Relaxed structures from a DFT study of Mg on Cd's site at the I2 stacking fault on (0001) in CdS (P63mc)

They can include metastable forms and reference structures, such as a clean host or a free molecule. Learned potentials proposed many of the starting structures, and made any amorphous part.

A guest at one site (Cd95MgS96), relaxed in r2SCAN:
192
Lattice="12.4917 -7.2121 0 0 14.4242 0 -2.082 -1.202 27.0713" pbc="T T T"
S 6.246 -3.606 2.543
S 10.411 -3.608 2.541
S 0 0.001 2.459
S 4.161 0.001 2.542
S 8.328 0.001 2.542
S 2.081 3.603 2.542
S 6.245 3.606 2.543
S 10.412 3.609 2.542
S 0 7.213 2.543
S 4.164 7.213 2.542
S 8.331 7.214 2.541
S 2.08 10.821 2.542
Cd 10.426 -6.018 3.36
Cd 4.164 -2.403 3.374
Cd 8.329 -2.404 3.376
Cd 2.065 1.193 3.361
Cd 6.244 1.202 3.376
Cd 10.41 1.204 3.375
Cd 0 4.808 3.374
Cd 4.162 4.808 3.375
Cd 8.328 4.809 3.374
Cd 2.082 8.416 3.376
Cd 6.248 8.414 3.375
Cd 0 12.04 3.361
S 10.416 -6.013 5.911
S 4.164 -2.403 5.924
S 8.329 -2.404 5.925
S 2.077 1.2 5.912
S 6.245 1.202 5.925
S 10.41 1.203 5.925
S 0 4.809 5.924
S 4.163 4.808 5.925
S 8.328 4.809 5.924
S 2.082 8.415 5.925
S 6.247 8.415 5.925
S 0 12.028 5.911
Cd 6.246 -3.605 6.759
Cd 10.411 -3.61 6.754
Cd 0 0.001 6.765
Cd 4.16 0.002 6.754
Cd 8.328 0.001 6.76
Cd 2.081 3.602 6.754
Cd 6.246 3.607 6.759
Cd 10.414 3.61 6.753
Cd 0 7.212 6.759
Cd 4.164 7.213 6.76
Cd 8.332 7.214 6.754
Cd 2.079 10.822 6.754
S 6.246 -3.605 9.309
S 10.41 -3.606 9.305
S 0 0.001 9.312
S 4.162 0.001 9.305
S 8.328 0.001 9.31
S 2.082 3.605 9.305
S 6.246 3.607 9.309
S 10.412 3.607 9.304
S 0 7.213 9.309
S 4.165 7.213 9.31
S 8.33 7.214 9.305
S 2.081 10.819 9.305
Cd 10.409 -6.008 10.144
Cd 4.163 -2.403 10.14
Cd 8.329 -2.404 10.142
Cd 2.083 1.203 10.145
Cd 6.244 1.202 10.141
Cd 10.41 1.204 10.141
Cd 0 4.808 10.14
Cd 4.163 4.808 10.141
Cd 8.33 4.81 10.139
Cd 2.083 8.416 10.141
Cd 6.248 8.414 10.141
Cd 0.001 12.02 10.143
S 10.41 -6.009 12.694
S 4.164 -2.404 12.691
S 8.329 -2.403 12.693
S 2.082 1.203 12.695
S 6.245 1.202 12.692
S 10.41 1.203 12.692
S 0 4.809 12.692
S 4.163 4.808 12.693
S 8.328 4.809 12.69
S 2.083 8.415 12.692
S 6.247 8.415 12.693
S 0.001 12.02 12.693
Cd 8.328 -4.806 13.531
Cd 2.083 -1.202 13.53
Cd 6.246 -1.202 13.531
Cd 10.41 -1.201 13.532
Cd 0 2.406 13.531
Cd 4.164 2.405 13.533
Cd 8.327 2.405 13.528
Cd 2.082 6.011 13.531
Cd 6.246 6.01 13.529
Cd 10.41 6.01 13.529
Cd 0.001 9.616 13.53
Cd 4.165 9.617 13.531
S 8.328 -4.806 16.081
S 2.082 -1.203 16.081
S 6.246 -1.202 16.082
S 10.41 -1.202 16.083
S -0.001 2.406 16.081
S 4.164 2.405 16.084
S 8.327 2.405 16.079
S 2.082 6.011 16.082
S 6.245 6.01 16.079
S 10.41 6.01 16.079
S 0.001 9.616 16.08
S 4.164 9.617 16.083
Cd 6.246 -3.606 16.922
Cd 10.409 -3.606 16.923
Cd 0 0.001 16.917
Cd 4.163 0 16.922
Cd 8.327 0.001 16.921
Cd 2.081 3.607 16.922
Cd 6.247 3.607 16.923
Cd 10.409 3.606 16.916
Cd 0 7.213 16.921
Cd 4.165 7.212 16.921
Cd 8.327 7.213 16.917
Cd 2.081 10.819 16.923
S 6.248 -3.606 19.472
S 10.409 -3.607 19.473
S 0 0.001 19.466
S 4.162 -0.001 19.472
S 8.327 0.003 19.471
S 2.079 3.606 19.472
S 6.247 3.607 19.473
S 10.409 3.606 19.466
S 0 7.215 19.471
S 4.165 7.211 19.471
S 8.327 7.213 19.466
S 2.08 10.819 19.473
Cd 8.328 -4.811 20.31
Cd 2.078 -1.2 20.31
Cd 6.246 -1.201 20.305
Cd 10.409 -1.201 20.302
Cd -0.001 2.401 20.31
Cd 4.163 2.404 20.302
Cd 8.33 2.407 20.31
Cd 2.082 6.011 20.305
Cd 6.249 6.012 20.31
Cd 10.41 6.01 20.296
Cd -0.003 9.619 20.31
Cd 4.164 9.616 20.302
S 10.409 6.01 22.844
S 8.327 -4.816 22.86
S 2.074 -1.197 22.86
S 6.245 -1.201 22.855
S 10.409 -1.202 22.852
S 0 2.396 22.86
S 4.164 2.405 22.852
S 8.335 2.409 22.86
S 2.081 6.011 22.855
S 6.252 6.015 22.86
S -0.008 9.621 22.86
S 4.162 9.617 22.852
Cd 6.245 -3.607 23.687
Cd 10.41 -3.607 23.684
Cd -0.01 -0.006 23.709
Cd 4.162 0.001 23.687
Cd 8.328 0.002 23.688
Cd 2.081 3.605 23.687
Cd 6.247 3.607 23.685
Cd 10.41 3.617 23.71
Cd -0.002 7.214 23.687
Cd 4.165 7.213 23.687
Cd 8.336 7.208 23.708
Cd 2.08 10.819 23.684
S 6.255 -3.613 26.236
S 10.409 -3.605 26.233
S 4.152 -0.004 26.237
S 8.329 0.013 26.237
S 2.071 3.599 26.237
S 6.244 3.606 26.233
S -0.002 7.225 26.237
S 4.175 7.208 26.237
S 2.082 10.818 26.233
S -0.067 -0.038 26.262
S 10.409 3.683 26.262
S 8.394 7.174 26.261
Cd 4.165 -4.808 27.066
Cd 8.335 -4.829 27.063
Mg -2.083 -1.201 27.066
Cd 2.059 -1.199 27.063
Cd 6.245 -1.201 27.063
Cd -0.01 2.384 27.063
Cd 4.162 2.404 27.066
Cd 8.341 2.422 27.063
Cd -2.082 6.012 27.066
Cd 2.081 6.011 27.063
Cd 6.267 6.014 27.063
Cd -0.014 9.635 27.064
